Relaxed crystal structures

AlGe5Bi2 (P63/mmc), relaxed in r2SCAN+rVV10:
{"group": "P6_3/mmc", "cell": {"a": 4.207, "c": 28.807}, "sites": [["Al", "2c", "1/3", "2/3", 0.25], ["Ge", "2b", 0, 0, 0.25], ["Ge", "4f", "1/3", "2/3", 0.0128], ["Ge", "4f", "1/3", "2/3", 0.0983], ["Bi", "4e", 0, 0, 0.1432]]}

AlGe5Bi2 (R-3m), relaxed in r2SCAN+rVV10:
{"group": "R-3m", "cell": {"a": 4.082, "c": 88.333}, "sites": [["Bi", "6c", 0, 0, 0.3488], ["Al", "6c", 0, 0, 0.0318], ["Ge", "6c", 0, 0, 0.0599], ["Ge", "6c", 0, 0, 0.7356], ["Ge", "6c", 0, 0, 0.7634], ["Ge", "6c", 0, 0, 0.439], ["Ge", "6c", 0, 0, 0.4666], ["Bi", "6c", 0, 0, 0.1483]]}

AlGe5Bi2 (Pmm2), relaxed in r2SCAN+rVV10:
{"group": "Pmm2", "cell": {"a": 3.992, "b": 4.005, "c": 120.322}, "sites": [["Ge", "1a", 0, 0, 0], ["Ge", "1c", 0.5, 0, 0.0118], ["Ge", "1d", 0.5, 0.5, 0.0236], ["Ge", "1b", 0, 0.5, 0.0353], ["Ge", "1a", 0, 0, 0.0471], ["Ge", "1c", 0.5, 0, 0.0588], ["Ge", "1d", 0.5, 0.5, 0.0706], ["Ge", "1b", 0, 0.5, 0.0823], ["Ge", "1a", 0, 0, 0.0941], ["Ge", "1c", 0.5, 0, 0.1059], ["Ge", "1d", 0.5, 0.5, 0.1176], ["Ge", "1b", 0, 0.5, 0.1294], ["Ge", "1a", 0, 0, 0.1411], ["Ge", "1c", 0.5, 0, 0.1529], ["Ge", "1d", 0.5, 0.5, 0.1646], ["Ge", "1b", 0, 0.5, 0.1764], ["Ge", "1a", 0, 0, 0.1881], ["Ge", "1c", 0.5, 0, 0.1999], ["Ge", "1d", 0.5, 0.5, 0.2116], ["Ge", "1b", 0, 0.5, 0.2234], ["Ge", "1a", 0, 0, 0.2351], ["Ge", "1c", 0.5, 0, 0.2469], ["Ge", "1d", 0.5, 0.5, 0.2586], ["Ge", "1b", 0, 0.5, 0.2704], ["Ge", "1a", 0, 0, 0.2821], ["Ge", "1c", 0.5, 0, 0.2939], ["Ge", "1d", 0.5, 0.5, 0.3056], ["Ge", "1b", 0, 0.5, 0.3174], ["Ge", "1a", 0, 0, 0.3291], ["Ge", "1c", 0.5, 0, 0.3409], ["Ge", "1d", 0.5, 0.5, 0.3526], ["Ge", "1b", 0, 0.5, 0.3644], ["Ge", "1a", 0, 0, 0.3761], ["Ge", "1c", 0.5, 0, 0.3879], ["Ge", "1d", 0.5, 0.5, 0.3996], ["Ge", "1b", 0, 0.5, 0.4114], ["Ge", "1a", 0, 0, 0.4231], ["Ge", "1c", 0.5, 0, 0.4349], ["Ge", "1d", 0.5, 0.5, 0.4466], ["Ge", "1b", 0, 0.5, 0.4584], ["Ge", "1a", 0, 0, 0.4701], ["Ge", "1c", 0.5, 0, 0.4819], ["Ge", "1d", 0.5, 0.5, 0.4936], ["Ge", "1b", 0, 0.5, 0.5054], ["Ge", "1a", 0, 0, 0.5171], ["Ge", "1c", 0.5, 0, 0.5289], ["Ge", "1d", 0.5, 0.5, 0.5406], ["Ge", "1b", 0, 0.5, 0.5524], ["Ge", "1a", 0, 0, 0.5643], ["Ge", "1c", 0.5, 0, 0.5772], ["Al", "1a", 0, 0, 0.5927], ["Al", "1d", 0.5, 0.5, 0.5912], ["Al", "1b", 0, 0.5, 0.6082], ["Al", "1c", 0.5, 0, 0.6088], ["Al", "1a", 0, 0, 0.625], ["Al", "1d", 0.5, 0.5, 0.625], ["Al", "1b", 0, 0.5, 0.6417], ["Al", "1c", 0.5, 0, 0.6413], ["Al", "1a", 0, 0, 0.6579], ["Al", "1d", 0.5, 0.5, 0.658], ["Bi", "1c", 0.5, 0, 0.6757], ["Bi", "1b", 0, 0.5, 0.6954], ["Bi", "1c", 0.5, 0, 0.7085], ["Bi", "1b", 0, 0.5, 0.7273], ["Bi", "1c", 0.5, 0, 0.7418], ["Bi", "1b", 0, 0.5, 0.7579], ["Bi", "1c", 0.5, 0, 0.7746], ["Bi", "1b", 0, 0.5, 0.7892], ["Bi", "1c", 0.5, 0, 0.8069], ["Bi", "1b", 0, 0.5, 0.8213], ["Bi", "1c", 0.5, 0, 0.839], ["Bi", "1b", 0, 0.5, 0.8535], ["Bi", "1c", 0.5, 0, 0.8711], ["Bi", "1b", 0, 0.5, 0.8854], ["Bi", "1c", 0.5, 0, 0.9032], ["Bi", "1b", 0, 0.5, 0.918], ["Bi", "1c", 0.5, 0, 0.9337], ["Bi", "1b", 0, 0.5, 0.9514], ["Bi", "1c", 0.5, 0, 0.9646], ["Bi", "1b", 0, 0.5, 0.9847]]}

AlGe5Bi2 (Pm), relaxed in r2SCAN+rVV10:
{"group": "Pm", "cell": {"a": 7.945, "b": 4.066, "c": 63.534, "beta": 90.5}, "sites": [["Ge", "1a", 0.255, 0, 0], ["Ge", "1a", 0.7355, 0, 0.0001], ["Ge", "1a", -0.0033, 0, 0.021], ["Ge", "1a", 0.4967, 0, 0.0237], ["Ge", "1b", -0.0013, 0.5, 0.0434], ["Ge", "1b", 0.4983, 0.5, 0.0453], ["Ge", "1b", 0.2462, 0.5, 0.0668], ["Ge", "1b", 0.7538, 0.5, 0.0667], ["Ge", "1a", 0.2485, 0, 0.0887], ["Ge", "1a", 0.7545, 0, 0.0887], ["Ge", "1a", 0.003, 0, 0.1115], ["Ge", "1a", 0.5031, 0, 0.1107], ["Ge", "1b", 0.0045, 0.5, 0.1333], ["Ge", "1b", 0.5046, 0.5, 0.1328], ["Ge", "1b", 0.2572, 0.5, 0.1554], ["Ge", "1b", 0.7551, 0.5, 0.1555], ["Ge", "1a", 0.2584, 0, 0.1774], ["Ge", "1a", 0.7569, 0, 0.1774], ["Ge", "1a", 0.0092, 0, 0.1997], ["Ge", "1a", 0.5092, 0, 0.1999], ["Ge", "1b", 0.0107, 0.5, 0.2216], ["Ge", "1b", 0.5107, 0.5, 0.2218], ["Ge", "1b", 0.262, 0.5, 0.2441], ["Ge", "1b", 0.7625, 0.5, 0.2441], ["Ge", "1a", 0.2636, 0, 0.2661], ["Ge", "1a", 0.764, 0, 0.2661], ["Ge", "1a", 0.0154, 0, 0.2885], ["Ge", "1a", 0.5154, 0, 0.2885], ["Ge", "1b", 0.0169, 0.5, 0.3104], ["Ge", "1b", 0.5169, 0.5, 0.3104], ["Ge", "1b", 0.2685, 0.5, 0.3328], ["Ge", "1b", 0.7684, 0.5, 0.3328], ["Ge", "1a", 0.2701, 0, 0.3547], ["Ge", "1a", 0.7699, 0, 0.3547], ["Ge", "1a", 0.0215, 0, 0.3772], ["Ge", "1a", 0.5216, 0, 0.3772], ["Ge", "1b", 0.023, 0.5, 0.3991], ["Ge", "1b", 0.5231, 0.5, 0.3991], ["Ge", "1b", 0.2745, 0.5, 0.4215], ["Ge", "1b", 0.7747, 0.5, 0.4216], ["Ge", "1a", 0.276, 0, 0.4434], ["Ge", "1a", 0.7763, 0, 0.4434], ["Ge", "1a", 0.0279, 0, 0.466], ["Ge", "1a", 0.5276, 0, 0.4659], ["Ge", "1b", 0.0293, 0.5, 0.4878], ["Ge", "1b", 0.529, 0.5, 0.4877], ["Ge", "1b", 0.2812, 0.5, 0.5105], ["Ge", "1b", 0.7804, 0.5, 0.5104], ["Ge", "1a", 0.2824, 0, 0.5325], ["Ge", "1a", 0.7818, 0, 0.5324], ["Al", "1a", 0.033, 0, 0.5567], ["Al", "1a", 0.5347, 0, 0.5569], ["Al", "1b", 0.0322, 0.5, 0.5854], ["Al", "1b", 0.5358, 0.5, 0.5857], ["Al", "1a", 0.284, 0, 0.5879], ["Al", "1a", 0.7845, 0, 0.5887], ["Al", "1a", 0.0344, 0, 0.6198], ["Al", "1a", 0.5324, 0, 0.62], ["Al", "1b", 0.2821, 0.5, 0.6173], ["Al", "1b", 0.7821, 0.5, 0.6187], ["Bi", "1b", 0.0408, 0.5, 0.652], ["Bi", "1b", 0.5212, 0.5, 0.6523], ["Bi", "1a", 0.2823, 0, 0.6944], ["Bi", "1b", 0.7869, 0.5, 0.697], ["Bi", "1a", 0.5979, 0, 0.7227], ["Bi", "1b", 0.1156, 0.5, 0.7226], ["Bi", "1a", 0.9188, 0, 0.7637], ["Bi", "1b", 0.4199, 0.5, 0.764], ["Bi", "1a", 0.2414, 0, 0.7905], ["Bi", "1b", 0.7444, 0.5, 0.7906], ["Bi", "1a", 0.5469, 0, 0.8322], ["Bi", "1b", 0.0482, 0.5, 0.8318], ["Bi", "1a", 0.873, 0, 0.8585], ["Bi", "1b", 0.3707, 0.5, 0.8588], ["Bi", "1a", 0.1734, 0, 0.901], ["Bi", "1b", 0.6776, 0.5, 0.8999], ["Bi", "1a", 0.503, 0, 0.9266], ["Bi", "1b", -0.0034, 0.5, 0.9277], ["Bi", "1b", 0.2981, 0.5, 0.9721], ["Bi", "1b", 0.6915, 0.5, 0.9721]]}

AlGe5Bi2 (Pm), relaxed in r2SCAN+rVV10:
{"group": "Pm", "cell": {"a": 5.607, "b": 4.058, "c": 89.754, "beta": 90.05}, "sites": [["Ge", "1a", 0, 0, 0], ["Ge", "1b", 0.2472, 0.5, 0], ["Ge", "1b", 0.5017, 0.5, 0.022], ["Ge", "1a", 0.7461, 0, 0.022], ["Ge", "1a", 0.0006, 0, 0.0442], ["Ge", "1b", 0.2478, 0.5, 0.0442], ["Ge", "1b", 0.5005, 0.5, 0.0665], ["Ge", "1a", 0.7486, 0, 0.0665], ["Ge", "1a", 0.0007, 0, 0.0888], ["Ge", "1b", 0.2489, 0.5, 0.0888], ["Ge", "1b", 0.501, 0.5, 0.1111], ["Ge", "1a", 0.7491, 0, 0.1111], ["Ge", "1a", 0.0012, 0, 0.1334], ["Ge", "1b", 0.2494, 0.5, 0.1334], ["Ge", "1b", 0.5015, 0.5, 0.1556], ["Ge", "1a", 0.7497, 0, 0.1556], ["Ge", "1a", 0.0017, 0, 0.1779], ["Ge", "1b", 0.2499, 0.5, 0.1779], ["Ge", "1b", 0.5019, 0.5, 0.2002], ["Ge", "1a", 0.7501, 0, 0.2002], ["Ge", "1a", 0.0022, 0, 0.2225], ["Ge", "1b", 0.2504, 0.5, 0.2225], ["Ge", "1b", 0.5024, 0.5, 0.2448], ["Ge", "1a", 0.7506, 0, 0.2448], ["Ge", "1a", 0.0026, 0, 0.2671], ["Ge", "1b", 0.2508, 0.5, 0.2671], ["Ge", "1b", 0.5029, 0.5, 0.2894], ["Ge", "1a", 0.7511, 0, 0.2894], ["Ge", "1a", 0.0031, 0, 0.3117], ["Ge", "1b", 0.2513, 0.5, 0.3117], ["Ge", "1b", 0.5033, 0.5, 0.334], ["Ge", "1a", 0.7516, 0, 0.334], ["Ge", "1a", 0.0036, 0, 0.3563], ["Ge", "1b", 0.2518, 0.5, 0.3563], ["Ge", "1b", 0.5038, 0.5, 0.3786], ["Ge", "1a", 0.752, 0, 0.3786], ["Ge", "1a", 0.0041, 0, 0.4009], ["Ge", "1b", 0.2523, 0.5, 0.4009], ["Ge", "1b", 0.5043, 0.5, 0.4233], ["Ge", "1a", 0.7525, 0, 0.4231], ["Ge", "1a", 0.0048, 0, 0.4454], ["Ge", "1b", 0.2529, 0.5, 0.4456], ["Ge", "1b", 0.5049, 0.5, 0.468], ["Ge", "1a", 0.7529, 0, 0.4676], ["Ge", "1a", 0.0064, 0, 0.4898], ["Ge", "1b", 0.2535, 0.5, 0.4904], ["Ge", "1b", 0.5045, 0.5, 0.5129], ["Ge", "1a", 0.7496, 0, 0.5117], ["Ge", "1a", 0.0027, 0, 0.5339], ["Ge", "1b", 0.2775, 0.5, 0.5365], ["Al", "1a", 0.3416, 0, 0.5578], ["Al", "1a", 0.8208, 0, 0.5593], ["Al", "1b", 0.0915, 0.5, 0.574], ["Al", "1b", 0.5898, 0.5, 0.5739], ["Al", "1a", 0.3408, 0, 0.5894], ["Al", "1a", 0.8401, 0, 0.5894], ["Al", "1b", 0.0923, 0.5, 0.6051], ["Al", "1b", 0.5888, 0.5, 0.6052], ["Al", "1a", 0.3372, 0, 0.6206], ["Al", "1a", 0.8308, 0, 0.6195], ["Bi", "1b", 0.39, 0.5, 0.6458], ["Bi", "1a", -0.0277, 0, 0.65], ["Bi", "1b", 0.4152, 0.5, 0.6831], ["Bi", "1a", 0.8044, 0, 0.6848], ["Bi", "1b", 0.3095, 0.5, 0.719], ["Bi", "1a", -0.0833, 0, 0.7201], ["Bi", "1b", 0.4171, 0.5, 0.7545], ["Bi", "1a", 0.8082, 0, 0.7552], ["Bi", "1b", 0.312, 0.5, 0.7905], ["Bi", "1a", -0.0783, 0, 0.7909], ["Bi", "1b", 0.4215, 0.5, 0.8259], ["Bi", "1a", 0.8146, 0, 0.8262], ["Bi", "1b", 0.315, 0.5, 0.8614], ["Bi", "1a", -0.0735, 0, 0.8616], ["Bi", "1b", 0.424, 0.5, 0.8977], ["Bi", "1a", 0.8196, 0, 0.8978], ["Bi", "1b", 0.3158, 0.5, 0.932], ["Bi", "1a", 0.9293, 0, 0.9322], ["Bi", "1b", 0.4271, 0.5, 0.9712], ["Bi", "1a", 0.8185, 0, 0.9712]]}

AlGe5Bi2 (P1), relaxed in r2SCAN+rVV10:
{"group": "P1", "cell": {"a": 4.006, "b": 4.025, "c": 122.728, "alpha": 90.23, "beta": 90.39, "gamma": 90}, "sites": [["Ge", "1a", 0, 0, 0], ["Ge", "1a", 0.5024, 0.0012, 0.0115], ["Ge", "1a", 0.5047, 0.5026, 0.023], ["Ge", "1a", 0.0071, 0.5039, 0.0346], ["Ge", "1a", 0.0094, 0.0053, 0.046], ["Ge", "1a", 0.5118, 0.0066, 0.0575], ["Ge", "1a", 0.514, 0.508, 0.069], ["Ge", "1a", 0.0164, 0.5093, 0.0805], ["Ge", "1a", 0.0187, 0.0107, 0.092], ["Ge", "1a", 0.5211, 0.012, 0.1035], ["Ge", "1a", 0.5234, 0.5134, 0.115], ["Ge", "1a", 0.0258, 0.5148, 0.1265], ["Ge", "1a", 0.0281, 0.0161, 0.1379], ["Ge", "1a", 0.5304, 0.0175, 0.1494], ["Ge", "1a", 0.5327, 0.5189, 0.1609], ["Ge", "1a", 0.0351, 0.5203, 0.1724], ["Ge", "1a", 0.0374, 0.0217, 0.1839], ["Ge", "1a", 0.5398, 0.023, 0.1954], ["Ge", "1a", 0.5421, 0.5244, 0.2068], ["Ge", "1a", 0.0445, 0.5258, 0.2184], ["Ge", "1a", 0.0469, 0.0272, 0.2298], ["Ge", "1a", 0.5492, 0.0287, 0.2413], ["Ge", "1a", 0.5516, 0.5301, 0.2528], ["Ge", "1a", 0.054, 0.5315, 0.2643], ["Ge", "1a", 0.0563, 0.0329, 0.2758], ["Ge", "1a", 0.5587, 0.0343, 0.2873], ["Ge", "1a", 0.5611, 0.5358, 0.2987], ["Ge", "1a", 0.0635, 0.5372, 0.3102], ["Ge", "1a", 0.0659, 0.0386, 0.3217], ["Ge", "1a", 0.5683, 0.0401, 0.3332], ["Ge", "1a", 0.5707, 0.5415, 0.3447], ["Ge", "1a", 0.0731, 0.543, 0.3562], ["Ge", "1a", 0.0755, 0.0444, 0.3676], ["Ge", "1a", 0.5779, 0.0459, 0.3792], ["Ge", "1a", 0.5803, 0.5474, 0.3906], ["Ge", "1a", 0.0827, 0.5488, 0.4021], ["Ge", "1a", 0.0851, 0.0503, 0.4136], ["Ge", "1a", 0.5876, 0.0518, 0.4251], ["Ge", "1a", 0.59, 0.5532, 0.4366], ["Ge", "1a", 0.0924, 0.5547, 0.4481], ["Ge", "1a", 0.0949, 0.0562, 0.4595], ["Ge", "1a", 0.5973, 0.0577, 0.4711], ["Ge", "1a", 0.5998, 0.5591, 0.4825], ["Ge", "1a", 0.1022, 0.5606, 0.494], ["Ge", "1a", 0.1047, 0.0621, 0.5055], ["Ge", "1a", 0.6072, 0.0636, 0.517], ["Ge", "1a", 0.6097, 0.565, 0.5285], ["Ge", "1a", 0.1121, 0.5665, 0.54], ["Ge", "1a", 0.1151, 0.068, 0.5516], ["Ge", "1a", 0.6179, 0.07, 0.5642], ["Al", "1a", 0.1221, 0.0723, 0.5794], ["Al", "1a", 0.6219, 0.5719, 0.5779], ["Al", "1a", 0.1255, 0.5743, 0.5945], ["Al", "1a", 0.6255, 0.0743, 0.595], ["Al", "1a", 0.129, 0.0764, 0.6108], ["Al", "1a", 0.6289, 0.5764, 0.6108], ["Al", "1a", 0.1325, 0.5786, 0.6271], ["Al", "1a", 0.6324, 0.0785, 0.6266], ["Al", "1a", 0.136, 0.0807, 0.6428], ["Al", "1a", 0.6359, 0.5807, 0.643], ["Bi", "1a", 0.6397, 0.0828, 0.6601], ["Bi", "1a", 0.1464, 0.5862, 0.6797], ["Bi", "1a", 0.6481, 1.088, 0.692], ["Bi", "1a", 1.1569, 1.0879, 0.7141], ["Bi", "1a", 0.6579, 0.5885, 0.7261], ["Bi", "1a", 1.1672, 0.5587, 0.7483], ["Bi", "1a", 0.6683, 0.0591, 0.7602], ["Bi", "1a", 0.6271, 0.5618, 0.7824], ["Bi", "1a", 0.1256, 0.0622, 0.7944], ["Bi", "1a", 0.6429, 0.0061, 0.8167], ["Bi", "1a", 0.1419, 0.5074, 0.8286], ["Bi", "1a", 0.032, 0.0105, 0.8507], ["Bi", "1a", 0.5298, 0.5113, 0.8626], ["Bi", "1a", 0.5426, -0.0111, 0.8969], ["Bi", "1a", 1.0444, 0.4878, 0.8849], ["Bi", "1a", 0.4962, 0.4921, 0.9188], ["Bi", "1a", 0.9967, 0.9936, 0.9309], ["Bi", "1a", -0.0076, 0.4947, 0.9528], ["Bi", "1a", 0.4952, 0.9965, 0.9651], ["Bi", "1a", -0.0027, 0.4982, 0.9851]]}

AlGe5Bi2 (Cm), relaxed in r2SCAN+rVV10:
{"group": "Cm", "cell": {"a": 179.788, "b": 4.073, "c": 5.596, "beta": 90.44}, "sites": [["Al", "2a", 0, 0, 0], ["Al", "2a", 0.001, 0, 0.4921], ["Al", "2a", 0.0124, 0, 0.8005], ["Al", "2a", 0.4778, 0, 0.7321], ["Al", "2a", 0.4787, 0, 0.2301], ["Al", "2a", 0.4932, 0, 0.7436], ["Al", "2a", 0.494, 0, 0.247], ["Al", "2a", 0.5094, 0, 0.1224], ["Al", "2a", 0.9849, 0, 0.9833], ["Al", "2a", 0.9856, 0, 0.4858], ["Ge", "2a", 0.0237, 0, 0.5595], ["Ge", "2a", 0.0344, 0, 0.8242], ["Ge", "2a", 0.0454, 0, 0.5724], ["Ge", "2a", 0.0565, 0, 0.8284], ["Ge", "2a", 0.0676, 0, 0.5786], ["Ge", "2a", 0.0787, 0, 0.8339], ["Ge", "2a", 0.0898, 0, 0.5843], ["Ge", "2a", 0.1009, 0, 0.8394], ["Ge", "2a", 0.112, 0, 0.5899], ["Ge", "2a", 0.1232, 0, 0.845], ["Ge", "2a", 0.1343, 0, 0.5955], ["Ge", "2a", 0.1454, 0, 0.8505], ["Ge", "2a", 0.1565, 0, 0.6011], ["Ge", "2a", 0.1677, 0, 0.8561], ["Ge", "2a", 0.1788, 0, 0.6067], ["Ge", "2a", 0.1899, 0, 0.8617], ["Ge", "2a", 0.2011, 0, 0.6122], ["Ge", "2a", 0.2122, 0, 0.8672], ["Ge", "2a", 0.2233, 0, 0.6178], ["Ge", "2a", 0.2345, 0, 0.8728], ["Ge", "2a", 0.2456, 0, 0.6234], ["Ge", "2a", 0.2567, 0, 0.8785], ["Ge", "2a", 0.2679, 0, 0.6286], ["Ge", "2a", 0.2789, 0, 0.8858], ["Ge", "2a", 0.29, 0, 0.6349], ["Ge", "2a", 0.5223, 0, 0.3126], ["Ge", "2a", 0.5338, 0, 0.0703], ["Ge", "2a", 0.545, 0, 0.3249], ["Ge", "2a", 0.5562, 0, 0.076], ["Ge", "2a", 0.5674, 0, 0.3309], ["Ge", "2a", 0.5786, 0, 0.0816], ["Ge", "2a", 0.5897, 0, 0.3366], ["Ge", "2a", 0.6009, 0, 0.0872], ["Ge", "2a", 0.612, 0, 0.3422], ["Ge", "2a", 0.6231, 0, 0.0927], ["Ge", "2a", 0.6343, 0, 0.3477], ["Ge", "2a", 0.6454, 0, 0.0983], ["Ge", "2a", 0.6565, 0, 0.3533], ["Ge", "2a", 0.6677, 0, 0.1039], ["Ge", "2a", 0.6788, 0, 0.3589], ["Ge", "2a", 0.6899, 0, 0.1094], ["Ge", "2a", 0.7011, 0, 0.3645], ["Ge", "2a", 0.7122, 0, 0.115], ["Ge", "2a", 0.7233, 0, 0.37], ["Ge", "2a", 0.7345, 0, 0.1206], ["Ge", "2a", 0.7456, 0, 0.3756], ["Ge", "2a", 0.7567, 0, 0.1262], ["Ge", "2a", 0.7679, 0, 0.3817], ["Ge", "2a", 0.7789, 0, 0.1301], ["Ge", "2a", 0.79, 0, 0.3866], ["Bi", "2a", 0.3042, 0, 0.8189], ["Bi", "2a", 0.3227, 0, 0.3226], ["Bi", "2a", 0.3397, 0, 0.2158], ["Bi", "2a", 0.3579, 0, 0.3243], ["Bi", "2a", 0.3755, 0, 0.2131], ["Bi", "2a", 0.3932, 0, 0.3197], ["Bi", "2a", 0.411, 0, 0.2051], ["Bi", "2a", 0.4286, 0, 0.311], ["Bi", "2a", 0.4462, 0, 0.196], ["Bi", "2a", 0.4635, 0, 0.3698], ["Bi", "2a", 0.8042, 0, 0.21], ["Bi", "2a", 0.8228, 0, 0.7095], ["Bi", "2a", 0.8397, 0, 0.8198], ["Bi", "2a", 0.8581, 0, 0.7124], ["Bi", "2a", 0.8756, 0, 0.8201], ["Bi", "2a", 0.8935, 0, 0.7101], ["Bi", "2a", 0.9113, 0, 0.8137], ["Bi", "2a", 0.9291, 0, 0.704], ["Bi", "2a", 0.9468, 0, 0.8059], ["Bi", "2a", 0.9656, 0, 0.7991]]}

AlGe5Bi2 (C2/m), relaxed in r2SCAN+rVV10:
{"group": "C2/m", "cell": {"a": 13.304, "b": 4.033, "c": 30.826, "beta": 90.55}, "sites": [["Al", "4i", 0.03, 0, 0.3446], ["Al", "4i", 0.2172, 0, 0.7173], ["Ge", "4i", 0.0344, 0, 0.7309], ["Ge", "4i", 0.0421, 0, 0.8823], ["Ge", "4i", 0.1349, 0, 0.9515], ["Ge", "4i", 0.1391, 0, 0.103], ["Ge", "4i", 0.2312, 0, 0.1723], ["Ge", "4i", 0.3123, 0, 0.7864], ["Ge", "4i", 0.3166, 0, 0.9381], ["Ge", "4i", 0.4094, 0, 0.0072], ["Ge", "4i", 0.4131, 0, 0.1588], ["Ge", "4i", 0.4927, 0, 0.7721], ["Bi", "4i", 0.117, 0, 0.5104], ["Bi", "4i", 0.2396, 0, 0.3416], ["Bi", "4i", 0.3316, 0, 0.5599], ["Bi", "4i", 0.4445, 0, 0.3967]]}
